Relaxed surfaces of GeO2 (I41/amd)

Miller indices refer to the conventional cell with roughly a = 3.7 Å, c = 9.2 Å. A slab's termination, or an adsorbate's site, needn't be the most stable one. Unless it was free, the lattice is the bulk crystal's, which may come from another functional.

A (101) slab (10 Ge and 20 O atoms), relaxed in r2SCAN:
30
Lattice="3.7055 0 0 -1.8528 4.8824 0 0 0 29.8903" pbc="T T F"
O 1.853 1.989 6.953
O 0 4.02 7.629
Ge 1.853 3.531 7.813
O 0 0.419 8.346
Ge 1.853 0.859 8.404
O 1.853 2.535 9.319
O 1.853 0.394 10.338
Ge 1.853 2.087 11.137
O 0 2.452 11.262
O 1.853 3.837 11.81
Ge 0 4.196 11.919
O 1.853 1.021 12.664
O 0 3.826 13.799
Ge 1.853 0.656 14.534
O 0 1.024 14.665
O 1.853 2.394 15.226
Ge 0 2.761 15.356
O 0 4.474 16.091
O 0 2.396 17.226
Ge 0 4.104 17.971
O 1.853 4.463 18.08
O 1.853 0.966 18.629
Ge 0 1.331 18.753
O 0 3.024 19.553
O 0 0.882 20.571
Ge 0 2.559 21.487
O 1.853 2.999 21.545
Ge 1.853 4.769 22.078
O 0 4.28 22.261
O 0 1.428 22.937

A (213) slab (16 Ge and 32 O atoms), relaxed in r2SCAN:
48
Lattice="5.2222 0 0 1.3147 8.1808 0 0 0 26.2298" pbc="T T F"
O 2.482 7.3 7.008
O 3.765 0.111 7.318
Ge 3.958 7.055 7.996
Ge 1.347 7.927 8.251
O 1.149 3.95 8.427
O 3.727 5.174 8.56
O 5.578 6.575 8.913
O 2.968 7.762 9.324
Ge 2.606 3.891 9.413
Ge 5.32 4.906 9.59
O 4.998 0.931 9.745
O 2.371 2.112 10.112
O 4.246 3.514 10.183
O 1.682 4.831 10.649
Ge 1.327 0.647 10.785
Ge 3.943 1.853 11.063
O 4.88 5.883 11.335
O 2.949 0.371 11.674
O 2.254 7.248 11.773
O 0.324 1.668 11.971
Ge 1.258 5.705 12.261
Ge 3.897 6.892 12.577
O 3.594 2.789 12.694
O 0.967 4.037 13.095
O 2.886 5.415 13.135
O 5.481 6.663 13.536
Ge 5.178 2.56 13.653
Ge 2.595 3.746 13.969
O 3.529 7.784 14.259
O 1.598 2.204 14.457
O 4.811 0.899 14.555
O 4.195 3.568 14.895
Ge 5.132 7.599 15.166
Ge 1.211 0.623 15.445
O 2.171 4.621 15.58
O 4.829 5.937 16.047
O 1.482 7.339 16.118
O 2.762 0.339 16.484
Ge 3.755 4.545 16.64
Ge 1.247 5.561 16.817
O 0.885 1.69 16.906
O 3.497 2.876 17.317
O 5.348 4.278 17.67
O 2.704 5.502 17.803
Ge 2.505 1.524 17.979
Ge 5.116 2.396 18.234
O 3.995 1.159 18.912
O 1.371 2.151 19.222

A (100) slab (12 Ge and 24 O atoms), relaxed in r2SCAN:
36
Lattice="3.7055 0 0 0 9.0345 0 0 0 23.1638" pbc="T T F"
O 1.853 0.421 6.763
O 0 1.838 6.763
O 1.853 4.003 6.902
O 0 7.29 6.902
Ge 1.853 2.266 7.095
Ge 0 9.027 7.095
Ge 1.853 4.498 8.701
Ge 0 6.795 8.701
O 0 4.908 8.752
O 1.853 6.385 8.752
O 1.853 2.53 8.863
O 0 8.764 8.863
O 1.853 4.103 10.605
O 0 7.19 10.605
Ge 0 0.012 10.73
O 1.853 0.382 10.735
O 0 1.876 10.735
Ge 1.853 2.246 10.73
Ge 1.853 4.53 12.434
O 0 4.9 12.429
O 1.853 6.394 12.429
Ge 0 6.763 12.434
O 1.853 2.672 12.559
O 0 8.621 12.559
O 1.853 4.246 14.3
O 0 7.047 14.3
O 1.853 0.39 14.412
O 0 1.868 14.412
Ge 1.853 2.278 14.463
Ge 0 9.016 14.463
Ge 1.853 4.51 16.069
Ge 0 6.784 16.069
O 1.853 2.773 16.262
O 0 8.52 16.262
O 0 4.938 16.401
O 1.853 6.355 16.401

A (112) slab (10 Ge and 20 O atoms), relaxed in r2SCAN:
30
Lattice="5.2222 0 0 0 5.2404 0 0 0 24.8433" pbc="T T F"
O 3.818 0.111 6.955
O 1.207 1.199 6.955
Ge 0.076 0.215 7.961
Ge 2.687 1.096 7.961
O 4.304 1.323 8.97
O 1.693 5.227 8.97
O 2.38 2.64 9.121
O 4.991 3.911 9.121
Ge 3.945 2.677 10.151
Ge 1.333 3.873 10.151
O 0.335 2.62 11.092
O 2.946 3.93 11.092
O 3.591 1.339 11.497
O 0.98 5.211 11.497
Ge 2.593 0.03 12.422
Ge 5.204 1.28 12.422
O 1.595 1.339 13.347
O 4.206 5.211 13.347
O 4.851 2.62 13.751
O 2.24 3.93 13.751
Ge 1.241 2.677 14.693
Ge 3.852 3.873 14.693
O 2.806 2.64 15.722
O 0.195 3.911 15.722
O 0.882 1.323 15.873
O 3.493 5.227 15.873
Ge 5.11 0.215 16.882
Ge 2.499 1.096 16.882
O 1.368 0.111 17.888
O 3.979 1.199 17.888
